Relaxed surfaces of Fe3Si (Fm-3m)

Miller indices refer to the conventional cell with roughly a = 5.7 Å. A slab's termination, or an adsorbate's site, needn't be the most stable one. Unless it was free, the lattice is the bulk crystal's, which may come from another functional.

A (310) slab (36 Fe and 12 Si atoms, net moment 86.3 μB), relaxed in r2SCAN:
48
Lattice="5.6214 0 0 0 8.8883 0 0 0 23.9171" pbc="T T F"
Fe 0 0.042 7.079
Fe 1.449 4.645 7.103
Fe 4.172 4.645 7.103
Si 2.811 8.871 7.178
Fe 1.399 7.062 7.842
Fe 4.223 7.062 7.842
Si 0 2.744 7.904
Fe 2.811 2.668 7.911
Fe 1.368 0.897 8.793
Fe 4.253 0.897 8.793
Fe 0 5.364 8.918
Si 2.811 5.407 8.968
Fe 1.425 3.549 9.684
Fe 4.196 3.549 9.684
Si 0 8.011 9.713
Fe 2.811 8.014 9.716
Fe 0 1.794 10.599
Si 2.811 1.759 10.578
Fe 1.402 6.276 10.666
Fe 4.22 6.276 10.666
Fe 1.398 0.017 11.522
Fe 4.224 0.017 11.522
Si 0 4.424 11.461
Fe 2.811 4.435 11.483
Fe 1.413 2.649 12.396
Fe 4.208 2.649 12.396
Fe 0 7.12 12.434
Si 2.811 7.13 12.456
Si 0 0.907 13.339
Fe 2.811 0.873 13.318
Fe 1.409 5.279 13.251
Fe 4.212 5.279 13.251
Fe 0 3.54 14.201
Si 2.811 3.544 14.205
Fe 1.385 8.006 14.233
Fe 4.236 8.006 14.233
Si 0 6.147 14.949
Fe 2.811 6.191 14.999
Fe 1.442 1.769 15.124
Fe 4.179 1.769 15.124
Si 2.811 8.811 16.014
Fe 0 8.886 16.006
Fe 1.412 4.493 16.075
Fe 4.209 4.493 16.075
Si 0 2.684 16.739
Fe 2.811 2.624 16.839
Fe 1.362 6.91 16.814
Fe 4.26 6.91 16.814

A (531) slab (33 Fe and 11 Si atoms, net moment 79.6 μB), relaxed in r2SCAN with the first 16 atoms held:
44
Lattice="6.8848 0 0 -1.1475 6.7885 0 0 0 24.3546" pbc="T T F"
Si 2.295 2.715 10.396
Fe 1.147 4.849 10.633
Fe 1.147 0.194 10.871
Fe 0 2.327 11.108
Si 5.737 4.461 11.346
Fe 4.59 6.595 11.583
Fe 4.59 1.94 11.821
Fe 3.442 4.073 12.059
Si 2.295 6.207 12.296
Fe 2.295 1.552 12.534
Fe 1.147 3.685 12.771
Fe 0 5.819 13.009
Si 0 1.164 13.246
Fe 5.737 3.297 13.484
Fe 4.59 5.431 13.721
Fe 4.59 0.776 13.959
Fe 5.843 2.012 7.24
Fe -1.092 6.615 7.164
Si 4.657 4.188 7.592
Fe 3.487 6.328 7.728
Fe 3.526 1.716 8.071
Fe 2.281 3.865 8.129
Si 1.155 6.022 8.485
Fe 1.139 1.412 8.618
Fe -0.017 3.529 8.963
Fe 5.737 5.634 9.233
Si 5.75 0.958 9.49
Fe 4.594 3.078 9.698
Fe 3.431 5.204 9.906
Fe 3.446 0.576 10.144
Si 3.452 2.911 14.212
Fe 2.3 5.048 14.426
Fe 2.279 0.407 14.672
Fe 1.149 2.536 14.854
Si 0.018 4.653 15.034
Fe 5.757 2.09 15.638
Fe 5.727 6.668 15.61
Fe 4.628 4.264 15.968
Si 3.349 6.373 16.113
Fe 3.451 1.763 16.442
Fe 2.202 3.93 16.501
Fe 0.976 6.112 16.826
Si 1.1 1.591 16.974
Fe -0.177 3.79 17.266

A (211) slab (27 Fe and 9 Si atoms, net moment 64.8 μB), relaxed in r2SCAN:
36
Lattice="3.975 0 0 0 9.7366 0 0 0 23.3198" pbc="T T F"
Fe 0 0.184 7.061
Si 0 5.064 7.129
Fe 0 7.45 7.082
Fe 0 2.681 7.179
Si 1.987 1.582 8.066
Fe 1.987 3.979 8.103
Fe 1.987 8.882 8.092
Fe 1.987 6.434 8.179
Fe 0 0.851 9.299
Fe 0 3.293 9.44
Fe 0 5.708 9.388
Si 0 8.139 9.399
Fe 1.987 0.005 10.476
Fe 1.987 2.428 10.494
Si 1.987 4.852 10.516
Fe 1.987 7.287 10.495
Fe 0 8.926 11.614
Si 0 1.623 11.66
Fe 0 4.056 11.706
Fe 0 6.491 11.66
Fe 1.987 0.817 12.826
Fe 1.987 3.241 12.844
Fe 1.987 5.695 12.825
Si 1.987 8.13 12.804
Si 0 4.843 13.921
Fe 0 7.274 13.932
Fe 0 9.689 13.88
Fe 0 2.395 14.021
Fe 1.987 6.548 15.141
Fe 1.987 4.1 15.227
Fe 1.987 9.003 15.217
Si 1.987 1.664 15.254
Fe 0 0.564 16.14
Fe 0 5.532 16.237
Si 0 7.918 16.191
Fe 0 3.061 16.259

A (531) slab (33 Fe and 11 Si atoms, net moment 79.4 μB), relaxed in r2SCAN with the first 16 atoms held:
44
Lattice="6.8848 0 0 -1.1475 6.7885 0 0 0 24.3546" pbc="T T F"
Fe 2.295 3.879 10.396
Si 1.147 6.013 10.633
Fe 1.147 1.358 10.871
Fe 0 3.491 11.108
Fe 5.737 5.625 11.346
Si 5.737 0.97 11.583
Fe 4.59 3.103 11.821
Fe 3.442 5.237 12.059
Fe 3.442 0.582 12.296
Si 2.295 2.715 12.534
Fe 1.147 4.849 12.771
Fe 1.147 0.194 13.009
Fe 0 2.327 13.246
Si 5.737 4.461 13.484
Fe 4.59 6.595 13.721
Fe 4.59 1.94 13.959
Fe 0.172 0.802 7.109
Fe 5.841 3.03 7.287
Fe 4.806 5.301 7.582
Si 4.682 0.65 7.739
Fe 3.531 2.809 7.95
Fe 2.404 5.011 8.273
Fe 2.309 0.387 8.385
Si 1.184 2.53 8.656
Fe -0.003 4.688 8.828
Fe -1.14 6.786 9.298
Fe 5.761 2.129 9.42
Si 4.596 4.235 9.743
Fe 3.438 6.378 9.915
Fe 3.451 1.735 10.157
Fe 3.456 4.084 14.221
Si 2.297 6.2 14.413
Fe 2.29 1.55 14.689
Fe 1.142 3.697 14.863
Fe 0.022 5.83 15.084
Si 0.018 1.12 15.387
Fe 5.768 3.171 15.785
Fe 4.654 5.373 15.867
Fe 4.591 0.751 16.136
Si 3.447 2.889 16.347
Fe 2.339 5.035 16.595
Fe 2.261 0.366 16.736
Fe 1.14 2.653 16.988
Si 0.045 4.767 17.115

A (331) slab (24 Fe and 8 Si atoms, net moment 57.5 μB), relaxed in r2SCAN with the first 12 atoms held:
32
Lattice="3.975 0 0 1.9875 8.6632 0 0 0 24.1348" pbc="T T F"
Fe 1.987 7.751 10.294
Fe 3.975 6.383 10.617
Fe 1.987 5.016 10.939
Si 3.975 3.648 11.261
Fe 1.987 2.28 11.584
Fe 3.975 0.912 11.906
Fe 3.975 8.207 12.229
Si 1.987 6.839 12.551
Fe 3.975 5.472 12.873
Fe 1.987 4.104 13.196
Fe 3.975 2.736 13.518
Si 1.987 1.368 13.841
Fe 1.988 4.02 7.2
Si 3.975 2.628 7.405
Fe 1.988 1.369 7.655
Fe 3.975 0.029 8.111
Fe 3.976 7.283 8.282
Si 1.988 5.984 8.701
Fe 3.976 4.615 8.779
Fe 1.988 3.176 9.375
Fe 3.975 1.829 9.675
Si 1.988 0.455 9.971
Fe 3.975 0.015 14.163
Fe 3.975 7.325 14.459
Fe 1.987 5.908 14.815
Si 3.974 4.496 15.251
Fe 1.987 3.12 15.462
Fe 3.974 1.799 15.742
Fe 1.987 0.455 16.203
Si 1.987 7.774 16.404
Fe 3.974 6.464 16.693
Fe 1.987 5.056 16.959

A (221) slab (33 Fe and 11 Si atoms, net moment 79.3 μB), relaxed in r2SCAN:
44
Lattice="3.975 0 0 0 11.9249 0 0 0 24.446" pbc="T T F"
Fe 1.987 3.877 7.212
Si 0 2.531 7.541
Fe 1.987 8.661 7.669
Fe 1.987 1.314 7.941
Fe 0 7.21 8.014
Fe 0 0.036 8.483
Si 1.987 5.974 8.527
Fe 0 4.638 8.726
Fe 1.987 10.696 8.99
Si 0 9.338 9.219
Fe 1.987 3.291 9.481
Fe 0 1.981 9.886
Fe 1.987 7.984 9.866
Si 1.987 0.724 10.368
Fe 0 6.584 10.357
Fe 1.987 5.297 10.82
Fe 0 11.243 10.802
Si 0 3.992 11.249
Fe 1.987 9.926 11.307
Fe 0 8.608 11.686
Fe 1.987 2.657 11.806
Fe 0 1.325 12.223
Si 1.987 7.287 12.223
Fe 1.987 11.918 12.64
Fe 0 5.967 12.76
Fe 1.987 4.648 13.139
Si 0 10.582 13.197
Fe 0 3.332 13.644
Fe 1.987 9.277 13.626
Si 1.987 1.926 14.078
Fe 0 7.991 14.089
Fe 0 0.669 14.56
Fe 1.987 6.591 14.58
Fe 1.987 11.283 14.964
Si 0 5.236 15.227
Fe 1.987 3.879 15.456
Fe 0 9.936 15.72
Si 1.987 8.601 15.919
Fe 0 2.614 15.963
Fe 0 7.365 16.432
Fe 1.987 1.336 16.505
Fe 1.987 5.913 16.777
Si 0 0.119 16.905
Fe 1.987 10.698 17.234

A (210) slab (27 Fe and 9 Si atoms, net moment 64.1 μB), relaxed in r2SCAN with the first 16 atoms held:
36
Lattice="5.6214 0 0 -2.8107 6.285 0 0 0 24.8244" pbc="T T F"
Fe 0 5.028 10.212
Si 2.811 5.028 10.212
Fe -1.405 3.142 10.841
Fe 1.405 3.142 10.841
Fe 0 1.257 11.469
Si 2.811 1.257 11.469
Fe -1.405 5.656 12.098
Fe 1.405 5.656 12.098
Si 0 3.771 12.726
Fe 2.811 3.771 12.726
Fe 1.405 1.885 13.355
Fe 4.216 1.885 13.355
Si 0 0 13.983
Fe 2.811 0 13.983
Fe -1.405 4.399 14.612
Fe 1.405 4.399 14.612
Fe 1.407 2.09 7.096
Fe 4.214 2.09 7.096
Fe 0 0.12 7.715
Si 2.811 0.106 7.67
Fe -1.381 4.386 8.178
Fe 1.381 4.386 8.178
Si 0 2.534 9.041
Fe 2.811 2.536 9
Fe 1.396 0.618 9.576
Fe 4.226 0.618 9.576
Fe 0 2.521 15.223
Si 2.811 2.52 15.217
Fe 1.436 0.65 15.866
Fe 4.185 0.65 15.866
Si 0 5.04 16.471
Fe 2.811 5.086 16.486
Fe -1.408 3.181 17.157
Fe 1.408 3.181 17.157
Si 0 1.315 17.593
Fe 2.811 1.271 17.672
